Relaxed structures from a DFT study of interstitial Mg at the threading mixed (a+c) dislocation in GaN (P63mc)

They can include metastable forms and reference structures, such as a clean host or a free molecule. Learned potentials proposed many of the starting structures, and made any amorphous part.

The defect in the dipole's cell (Ga336MgN336), relaxed in r2SCAN:
673
Lattice="19.2073 -19.3712 2.4399 18.9034 19.3712 -3.2153 0 0 10.3674" pbc="T T T"
N 21.719 9.213 -1.762
N 16.983 11.989 -1.819
N 23.352 11.992 -1.773
N 20.191 11.982 -1.723
N 15.588 14.826 -1.634
N 18.787 14.767 -1.582
N 21.959 14.76 -1.597
Ga 28.042 7.446 -1.506
Ga 13.691 10.15 -1.544
Ga 15.302 7.287 -1.374
Ga 26.455 10.16 -1.364
N 20.665 17.538 -1.379
N 17.496 17.572 -1.355
Ga 24.916 7.422 -1.198
Ga 16.908 10.114 -1.247
Ga 23.308 10.156 -1.165
Ga 15.378 12.935 -1.237
Ga 24.951 12.913 -1.167
Ga 26.621 4.713 -1.132
Ga 18.552 7.35 -1.131
Ga 21.761 7.387 -1.079
Ga 20.126 10.131 -1.125
Ga 18.601 12.897 -1.075
Ga 21.794 12.905 -1.057
Ga 20.333 4.614 -0.917
Ga 23.508 4.648 -0.945
Ga 17.221 15.7 -0.883
Ga 20.405 15.674 -0.881
Ga 28.603 2.076 -0.804
Ga 22.294 1.868 -0.652
Ga 25.454 1.914 -0.717
Ga 19.12 18.457 -0.652
Ga 35.392 1.019 -0.565
Ga 32.229 1.257 -0.576
Ga 19.134 1.826 -0.635
Ga 30.352 -0.541 -0.514
Ga 27.364 -0.815 -0.401
N 32.569 4.783 -0.363
N 7.087 4.635 -0.276
Ga 12.853 0.538 -0.126
Ga 34.177 3.794 -0.092
N 10.362 4.571 -0.11
N 8.857 7.377 -0.073
Ga 9.893 0.841 0.039
Ga 3.594 0.924 0.081
Ga 6.75 0.913 0.056
N 10.509 10.167 0.07
Ga 29.551 -3.605 0.208
N 12.122 7.313 0.218
Ga 16.783 -3.798 0.307
Ga 5.454 3.695 0.275
Ga 8.663 3.662 0.337
N 29.554 4.796 0.268
N 31.442 -4.404 0.412
N 13.731 4.403 0.411
N 27.98 7.469 0.434
N 13.727 10.164 0.429
Ga 7.207 6.46 0.45
Ga 11.935 3.573 0.562
Ga 10.429 6.407 0.638
N 15.333 7.281 0.598
N 26.409 10.182 0.58
N 12.203 -4.775 0.726
Ga 31.19 4.082 0.724
N 24.893 7.417 0.747
N 16.923 10.128 0.719
N 15.377 12.967 0.73
Ga 15.393 -6.588 0.829
Ga 31.307 -6.358 0.764
N 26.595 4.688 0.809
N 18.567 7.335 0.832
N 20.121 10.137 0.832
N 23.283 10.167 0.785
N 24.902 12.946 0.781
N 10.645 -7.441 0.888
N 17.125 4.507 0.925
Ga 29.606 6.604 0.886
N 21.761 7.377 0.875
Ga 12.079 9.194 0.859
N 18.582 12.919 0.885
N 21.76 12.93 0.896
N 20.358 4.585 1.043
N 23.518 4.626 1.005
Ga 13.678 6.287 1.021
Ga 13.842 -9.271 1.074
N 33.533 -1.651 1.131
N 28.649 2.002 1.147
Ga 28.02 9.272 1.065
Ga 13.696 12.041 1.088
N 17.146 15.73 1.069
N 20.347 15.709 1.072
N 7.558 -7.391 1.246
Ga 13.843 -4.062 1.183
N 25.481 1.88 1.239
Ga 15.282 9.172 1.201
Ga 12.277 -6.586 1.336
N 9.235 -4.67 1.276
N 16.004 1.643 1.345
N 19.158 1.785 1.323
N 22.32 1.838 1.305
Ga 26.503 6.531 1.313
Ga 24.883 9.248 1.349
N 19.066 18.499 1.301
Ga 33.179 -3.55 1.352
N 30.314 -0.559 1.416
N 35.383 1.037 1.391
N 32.248 1.321 1.363
Ga 28.195 3.832 1.401
Ga 16.954 6.401 1.408
Ga 18.514 9.203 1.424
Ga 16.938 11.987 1.404
Ga 10.694 -9.242 1.504
N 6.18 -4.611 1.515
N 27.34 -0.844 1.544
Ga 23.371 6.482 1.519
Ga 21.721 9.226 1.469
Ga 20.168 11.978 1.504
Ga 23.35 11.991 1.461
Ga 15.427 14.817 1.51
N 11.208 -1.988 1.567
N 21.06 -0.96 1.635
N 24.214 -0.919 1.587
Ga 15.592 3.517 1.576
Ga 20.19 6.453 1.552
Ga 18.727 14.747 1.629
Ga 21.925 14.747 1.63
N 8.074 -1.851 1.697
N 14.76 -1.364 1.698
N 17.89 -1.053 1.709
Ga 18.803 3.656 1.737
Ga 25.131 3.738 1.667
Ga 9.17 -6.507 1.788
N 4.92 -1.832 1.787
Ga 35.183 -0.847 1.837
N 12.832 0.568 1.803
Ga 21.991 3.702 1.757
N 34.145 3.865 1.841
Ga 20.627 17.518 1.845
Ga 10.837 -3.824 1.855
N 22.989 -3.707 1.897
N 26.163 -3.672 1.877
Ga 32.126 -0.6 1.94
Ga 27.138 1.041 1.948
Ga 17.453 17.543 1.867
N 19.849 -3.746 1.996
N 3.612 0.944 2.035
N 6.771 0.939 2.01
N 9.906 0.882 1.99
Ga 23.953 0.955 2.014
Ga 30.361 1.455 2.02
N 23.081 -14.724 2.135
N 24.796 -6.466 2.125
Ga 7.782 -3.709 2.149
N 29.396 -3.572 2.145
Ga 17.66 0.835 2.092
Ga 20.792 0.915 2.057
N 19.917 -14.71 2.211
N 24.826 -11.977 2.245
N 23.26 -9.23 2.241
N 21.607 -6.488 2.163
N 28.033 -6.446 2.239
N 16.758 -3.881 2.242
Ga 14.653 0.579 2.245
Ga 33.861 2.011 2.163
N 5.475 3.716 2.233
N 21.632 -11.979 2.271
N 26.473 -9.218 2.289
Ga 4.658 -3.691 2.284
Ga 22.687 -1.837 2.343
Ga 25.843 -1.79 2.305
Ga 28.998 -1.651 2.259
N 8.692 3.696 2.3
N 16.793 -14.65 2.408
N 18.476 -11.966 2.439
N 20.087 -9.248 2.351
N 18.463 -6.538 2.359
Ga 19.536 -1.881 2.418
Ga 12.881 -1.402 2.406
Ga 9.717 -1.003 2.394
N 7.223 6.473 2.41
Ga 16.383 -2.035 2.524
Ga 3.375 -0.921 2.525
Ga 6.54 -0.93 2.471
N 11.968 3.597 2.52
N 31.068 3.759 2.537
Ga 19.645 -18.436 2.571
N 16.932 -9.257 2.618
Ga 24.607 -4.59 2.602
Ga 27.78 -4.551 2.636
N 10.463 6.424 2.604
Ga 21.49 -15.678 2.746
N 31.325 -6.394 2.702
Ga 21.459 -4.624 2.657
Ga 11.569 1.701 2.718
Ga 5.227 1.85 2.731
Ga 8.396 1.817 2.735
N 15.334 -11.936 2.76
Ga 23.219 -7.377 2.813
N 15.333 -6.559 2.767
Ga 18.371 -4.685 2.842
Ga 2.065 1.85 2.766
N 29.545 6.539 2.824
N 12.11 9.189 2.834
Ga 18.357 -15.656 2.869
Ga 23.223 -12.909 2.855
Ga 21.69 -10.154 2.93
Ga 24.862 -10.135 2.894
Ga 20.076 -7.412 2.936
Ga 26.416 -7.349 2.852
Ga 7.102 4.606 2.947
Ga 32.675 4.683 2.884
Ga 20.067 -12.912 2.952
Ga 28.07 -10.136 3.014
N 13.784 -9.241 3.014
N 13.722 -3.775 3
N 13.738 6.297 2.999
N 27.971 9.241 3.006
Ga 18.548 -10.161 3.118
Ga 29.649 -7.324 3.104
Ga 10.364 4.528 3.103
Ga 8.838 7.356 3.147
N 13.7 12.082 3.056
Ga 16.94 -12.88 3.191
N 12.202 -11.896 3.205
Ga 16.961 -7.441 3.229
Ga 31.204 -4.469 3.176
N 15.309 9.179 3.172
N 12.213 -6.527 3.276
Ga 15.31 -4.721 3.323
N 33.053 -3.573 3.331
N 28.097 3.742 3.339
N 26.448 6.488 3.256
N 24.855 9.231 3.295
Ga 10.448 10.136 3.296
N 10.636 -9.208 3.444
N 16.979 6.385 3.373
Ga 12.08 7.293 3.427
N 18.525 9.204 3.385
N 21.714 9.217 3.422
N 16.952 12.016 3.372
N 23.349 11.993 3.411
Ga 15.41 -10.143 3.451
N 15.537 3.523 3.517
Ga 29.698 4.744 3.51
N 20.178 6.432 3.509
N 23.336 6.452 3.469
N 20.182 11.986 3.461
N 15.536 14.901 3.504
Ga 13.83 -12.801 3.604
N 25.062 3.691 3.613
Ga 13.759 4.419 3.643
Ga 13.673 10.165 3.631
N 18.785 14.771 3.586
N 21.957 14.76 3.582
Ga 13.837 -7.446 3.671
N 9.108 -6.464 3.731
N 18.762 3.626 3.695
N 21.939 3.662 3.711
Ga 28.042 7.447 3.678
N 10.738 -3.738 3.79
N 35.12 -0.82 3.782
Ga 15.296 7.295 3.807
Ga 26.454 10.16 3.82
N 20.668 17.541 3.8
N 17.508 17.595 3.826
Ga 12.265 -10.108 3.874
N 32.082 -0.6 3.879
N 27.058 1.002 3.907
Ga 16.894 10.131 3.934
Ga 15.345 12.997 3.937
Ga 12.351 -4.728 3.973
N 17.609 0.793 4.042
N 20.734 0.867 4.011
N 23.884 0.908 3.97
N 30.284 1.333 3.957
Ga 26.618 4.717 4.05
Ga 24.914 7.424 3.985
Ga 23.306 10.157 4.018
Ga 24.95 12.914 4.016
Ga 10.71 -7.418 4.133
N 7.711 -3.658 4.094
N 33.845 2.083 4.111
Ga 17.079 4.56 4.137
Ga 18.546 7.356 4.051
Ga 21.757 7.39 4.104
Ga 20.121 10.134 4.058
Ga 18.592 12.904 4.109
Ga 21.791 12.906 4.126
N 4.597 -3.65 4.234
N 28.875 -1.678 4.199
N 14.613 0.551 4.178
Ga 23.503 4.653 4.237
N 22.618 -1.887 4.297
N 25.765 -1.838 4.264
Ga 33.469 -1.758 4.324
N 12.824 -1.325 4.341
Ga 20.328 4.618 4.266
Ga 17.248 15.718 4.274
Ga 20.411 15.677 4.296
N 19.476 -1.937 4.372
N 6.479 -0.882 4.425
N 9.655 -0.949 4.353
Ga 28.588 2.085 4.374
N 19.653 -18.416 4.527
Ga 7.582 -7.389 4.487
Ga 9.262 -4.693 4.52
N 16.376 -2.115 4.473
N 3.319 -0.878 4.478
Ga 19.127 1.83 4.548
Ga 22.282 1.874 4.532
Ga 25.433 1.93 4.463
Ga 19.135 18.467 4.533
N 21.379 -4.672 4.607
N 24.506 -4.638 4.558
N 27.579 -4.629 4.57
Ga 35.35 0.979 4.604
Ga 32.205 1.243 4.597
Ga 15.979 1.719 4.567
N 21.502 -15.66 4.699
Ga 30.295 -0.529 4.684
N 11.504 1.787 4.676
N 2.014 1.891 4.718
N 5.182 1.892 4.685
N 8.355 1.867 4.691
N 18.352 -15.636 4.817
N 23.227 -12.897 4.809
N 23.182 -7.402 4.767
N 26.392 -7.378 4.815
N 18.281 -4.746 4.786
Ga 6.168 -4.624 4.751
Ga 11.153 -2.073 4.801
Ga 24.165 -0.877 4.815
Ga 27.267 -0.759 4.78
N 32.575 4.784 4.819
N 20.053 -12.902 4.901
N 21.668 -10.158 4.88
N 24.858 -10.139 4.851
N 20.022 -7.437 4.882
Ga 8.039 -1.883 4.924
Ga 14.728 -1.282 4.937
Ga 17.864 -0.991 4.932
Ga 21.024 -0.919 4.863
N 7.085 4.637 4.909
N 28.077 -10.153 4.979
N 30.627 -4.614 4.969
Ga 28.993 -3.475 5.001
Ga 4.887 -1.853 5.015
N 16.908 -12.863 5.132
N 18.508 -10.166 5.062
N 29.62 -7.39 5.069
Ga 22.925 -3.674 5.132
Ga 26.027 -3.631 5.134
Ga 12.85 0.54 5.058
Ga 34.173 3.78 5.09
N 10.36 4.573 5.074
N 8.859 7.387 5.114
N 16.887 -7.475 5.172
Ga 19.82 -3.708 5.232
Ga 9.89 0.842 5.223
Ga 6.745 0.913 5.239
Ga 18.118 -17.497 5.288
Ga 24.759 -6.443 5.347
N 15.186 -4.815 5.26
Ga 3.585 0.922 5.264
N 10.514 10.192 5.267
Ga 19.962 -14.752 5.447
Ga 23.112 -14.754 5.365
N 15.352 -10.163 5.392
Ga 21.597 -6.466 5.395
N 29.556 4.8 5.449
N 12.122 7.318 5.402
N 13.762 -12.845 5.543
Ga 21.658 -11.993 5.505
Ga 24.832 -11.987 5.473
Ga 23.26 -9.224 5.472
Ga 26.451 -9.214 5.513
Ga 27.959 -6.398 5.462
Ga 16.773 -3.798 5.492
Ga 5.451 3.695 5.46
Ga 8.661 3.664 5.521
Ga 16.862 -14.707 5.648
Ga 20.109 -9.242 5.588
N 13.76 -7.483 5.61
Ga 18.48 -6.512 5.601
N 13.728 4.405 5.593
Ga 7.209 6.465 5.636
N 27.981 7.47 5.617
N 13.737 10.157 5.604
Ga 18.524 -11.988 5.679
Ga 11.933 3.575 5.746
N 12.202 -10.14 5.813
Ga 31.164 -6.421 5.837
Ga 10.429 6.411 5.822
N 15.334 7.28 5.78
N 26.41 10.182 5.764
Ga 16.978 -9.269 5.86
N 12.2 -4.775 5.91
Ga 31.194 4.091 5.9
N 24.893 7.417 5.93
N 16.926 10.127 5.9
N 15.4 13.003 5.911
Ga 15.4 -11.974 6.002
Ga 15.39 -6.588 6.013
N 26.594 4.691 5.992
N 18.567 7.334 6.014
Ga 12.08 9.199 6.042
N 20.124 10.133 6.014
N 23.285 10.165 5.968
N 24.907 12.945 5.964
N 10.643 -7.441 6.072
N 17.125 4.506 6.108
Ga 29.608 6.606 6.069
N 21.761 7.376 6.058
N 18.6 12.919 6.069
N 21.77 12.927 6.079
N 20.356 4.585 6.226
N 23.516 4.628 6.188
Ga 13.677 6.288 6.205
Ga 28.021 9.272 6.249
N 17.315 15.753 6.233
Ga 13.841 -9.272 6.258
N 33.592 -1.542 6.289
N 28.652 2.011 6.326
Ga 13.721 12.013 6.25
N 20.406 15.714 6.251
Ga 12.272 -11.935 6.448
N 7.557 -7.39 6.43
Ga 13.839 -4.062 6.368
N 25.473 1.892 6.421
Ga 15.29 9.164 6.386
Ga 12.275 -6.586 6.52
N 9.233 -4.669 6.459
N 32.25 1.361 6.534
N 16.004 1.642 6.528
N 19.157 1.784 6.507
N 22.317 1.839 6.489
Ga 26.504 6.533 6.497
Ga 24.885 9.247 6.533
N 19.109 18.513 6.485
Ga 31.032 -3.713 6.568
N 30.328 -0.543 6.603
N 35.398 1.084 6.56
Ga 28.197 3.841 6.582
Ga 16.956 6.399 6.592
Ga 18.518 9.2 6.607
Ga 16.954 11.98 6.58
Ga 23.356 11.987 6.645
Ga 10.693 -9.243 6.687
N 6.179 -4.61 6.698
N 27.305 -0.793 6.726
Ga 20.19 6.452 6.735
Ga 23.371 6.482 6.703
Ga 21.724 9.223 6.653
Ga 20.18 11.97 6.687
N 11.207 -1.987 6.75
N 21.056 -0.96 6.82
N 24.204 -0.914 6.77
Ga 15.595 3.515 6.762
Ga 18.821 14.743 6.824
Ga 21.96 14.743 6.817
Ga 15.713 14.822 6.788
Ga 33.427 -3.35 6.869
N 8.073 -1.851 6.88
N 14.759 -1.365 6.882
N 17.888 -1.054 6.893
Ga 18.803 3.655 6.921
Ga 21.99 3.703 6.942
Ga 25.128 3.745 6.854
Ga 9.169 -6.507 6.971
Ga 10.835 -3.824 7.038
N 29.174 -3.392 6.95
N 4.921 -1.831 6.97
Ga 35.232 -0.779 7.022
N 12.832 0.569 6.987
N 34.146 3.88 7.024
Ga 20.656 17.52 7.032
N 22.984 -3.706 7.087
N 26.157 -3.659 7.096
Ga 32.147 -0.547 7.124
Ga 27.132 1.075 7.144
Ga 17.509 17.56 7.053
N 18.062 -17.453 7.239
N 19.846 -3.748 7.182
N 3.615 0.947 7.218
N 6.772 0.941 7.193
N 9.906 0.883 7.174
Ga 20.792 0.915 7.243
Ga 23.952 0.959 7.199
Ga 30.382 1.52 7.217
N 23.077 -14.725 7.319
N 21.606 -6.489 7.347
N 24.796 -6.46 7.306
Ga 7.782 -3.709 7.332
Ga 17.66 0.834 7.277
N 19.909 -14.719 7.395
N 24.828 -11.972 7.43
N 23.261 -9.229 7.426
N 28.046 -6.382 7.432
N 16.756 -3.882 7.427
Ga 14.653 0.578 7.428
Ga 33.87 2.028 7.351
N 5.478 3.721 7.416
N 21.63 -11.981 7.455
N 20.086 -9.25 7.535
N 26.481 -9.201 7.475
N 18.462 -6.54 7.544
Ga 4.659 -3.69 7.465
Ga 22.686 -1.835 7.531
Ga 25.839 -1.775 7.498
Ga 28.96 -1.566 7.45
N 8.693 3.699 7.483
N 16.786 -14.659 7.59
N 18.474 -11.97 7.623
Ga 19.535 -1.882 7.603
Ga 12.881 -1.401 7.59
Ga 9.717 -1.002 7.577
N 7.232 6.485 7.595
Ga 16.382 -2.035 7.708
Ga 3.38 -0.918 7.708
Ga 6.541 -0.929 7.654
N 11.967 3.598 7.704
N 31.061 3.756 7.714
Ga 19.626 -18.445 7.754
N 16.932 -9.258 7.802
N 31.349 -6.326 7.832
Ga 21.459 -4.625 7.844
Ga 24.614 -4.586 7.797
N 10.467 6.429 7.788
Ga 21.485 -15.681 7.93
N 15.336 -11.937 7.944
Ga 27.864 -4.481 7.861
Ga 11.569 1.702 7.902
Ga 8.396 1.819 7.919
Ga 2.07 1.856 7.949
Ga 5.23 1.853 7.914
Ga 18.346 -15.671 8.049
Ga 23.224 -12.907 8.039
Ga 23.223 -7.374 7.996
Ga 26.433 -7.323 8.027
N 15.334 -6.561 7.951
Ga 18.37 -4.686 8.027
N 29.545 6.537 8.008
N 12.126 9.191 8.015
Ga 20.064 -12.917 8.135
Ga 21.691 -10.154 8.113
Ga 24.869 -10.126 8.077
Ga 20.077 -7.413 8.119
Ga 7.106 4.613 8.131
Ga 32.671 4.682 8.069
Ga 28.077 -10.119 8.204
N 13.785 -9.242 8.197
N 13.723 -3.777 8.185
N 13.74 6.295 8.183
N 27.972 9.24 8.189
N 13.759 12.045 8.236
Ga 18.548 -10.164 8.302
Ga 29.702 -7.267 8.284
Ga 10.365 4.531 8.287
Ga 8.849 7.373 8.329
Ga 16.939 -12.886 8.374
N 12.205 -11.896 8.389
Ga 16.961 -7.442 8.413
N 26.449 6.485 8.441
N 15.323 9.164 8.358
N 12.214 -6.529 8.459
Ga 15.31 -4.723 8.507
N 28.099 3.737 8.523
N 24.857 9.23 8.479
Ga 10.489 10.179 8.47
Ga 15.411 -10.144 8.635
N 10.638 -9.209 8.628
N 16.984 6.378 8.558
Ga 12.083 7.295 8.611
N 18.536 9.193 8.568
N 15.539 3.521 8.703
Ga 29.696 4.744 8.698
N 20.183 6.427 8.692
N 23.34 6.448 8.654
Ga 13.833 -12.801 8.788
N 33.544 -3.384 8.756
N 25.069 3.682 8.8
Ga 13.761 4.417 8.828
Ga 13.838 -7.447 8.854
N 9.11 -6.465 8.914
Mg 31.956 -4.601 8.876
N 18.766 3.623 8.88
N 21.944 3.658 8.896
N 10.741 -3.739 8.973
N 35.221 -0.737 8.972
Ga 12.266 -10.109 9.057
N 32.152 -0.572 9.055
N 27.088 0.981 9.103
N 30.31 1.342 9.149
Ga 12.352 -4.73 9.156
N 17.615 0.791 9.226
N 20.744 0.864 9.196
N 23.9 0.901 9.155
Ga 10.712 -7.42 9.316
N 7.719 -3.658 9.277
N 33.865 2.101 9.301
Ga 17.083 4.556 9.322
N 4.619 -3.649 9.415
N 28.998 -1.761 9.408
N 14.617 0.549 9.361
N 22.65 -1.888 9.485
N 25.824 -1.839 9.452
N 12.828 -1.326 9.525
N 9.66 -0.949 9.536
N 19.491 -1.937 9.557
Ga 33.605 -1.646 9.557
N 6.488 -0.881 9.608
N 19.658 -18.407 9.709
Ga 7.585 -7.39 9.671
Ga 9.267 -4.694 9.704
N 16.383 -2.115 9.658
N 3.338 -0.875 9.661
N 21.421 -4.665 9.795
N 24.62 -4.622 9.752
N 27.951 -4.542 9.849
Ga 15.983 1.717 9.751
N 21.505 -15.654 9.882
Ga 6.181 -4.626 9.935
N 11.508 1.786 9.859
N 2.028 1.898 9.902
N 5.189 1.893 9.868
N 8.359 1.867 9.875
N 18.357 -15.62 9.996
N 23.233 -12.89 9.993
N 24.874 -10.124 10.034
N 23.207 -7.388 9.951
N 26.439 -7.346 9.992
N 18.298 -4.743 9.971
Ga 11.157 -2.074 9.985
Ga 21.044 -0.923 10.047
Ga 24.206 -0.885 10.001
N 20.058 -12.894 10.083
N 21.677 -10.15 10.063
N 20.034 -7.431 10.066
Ga 8.045 -1.884 10.108
Ga 14.733 -1.283 10.121
Ga 17.873 -0.993 10.116
N 18.512 -10.161 10.246
N 28.104 -10.12 10.168
Ga 4.9 -1.853 10.2
N 16.91 -12.856 10.315
N 29.735 -7.3 10.261
Ga 22.988 -3.676 10.311
Ga 26.2 -3.628 10.294
N 16.893 -7.473 10.355
N 15.194 -4.814 10.444
Ga 19.844 -3.709 10.414
Ga 18.131 -17.476 10.472
Ga 23.115 -14.748 10.549
Ga 24.792 -6.433 10.534
Ga 19.967 -14.744 10.63
N 15.354 -10.163 10.576
Ga 21.612 -6.462 10.579
Ga 28.031 -6.401 10.644
N 13.76 -12.847 10.728
Ga 21.663 -11.987 10.688
Ga 24.838 -11.978 10.656
Ga 23.27 -9.215 10.655
Ga 26.468 -9.196 10.696
Ga 16.864 -14.699 10.832
Ga 20.115 -9.238 10.771
N 13.763 -7.483 10.794
Ga 18.487 -6.511 10.784
Ga 18.527 -11.983 10.862
N 12.202 -10.139 10.996
Ga 16.98 -9.268 11.043
Ga 15.399 -11.974 11.186
Ga 12.271 -11.934 11.633
N 18.092 -17.426 12.425
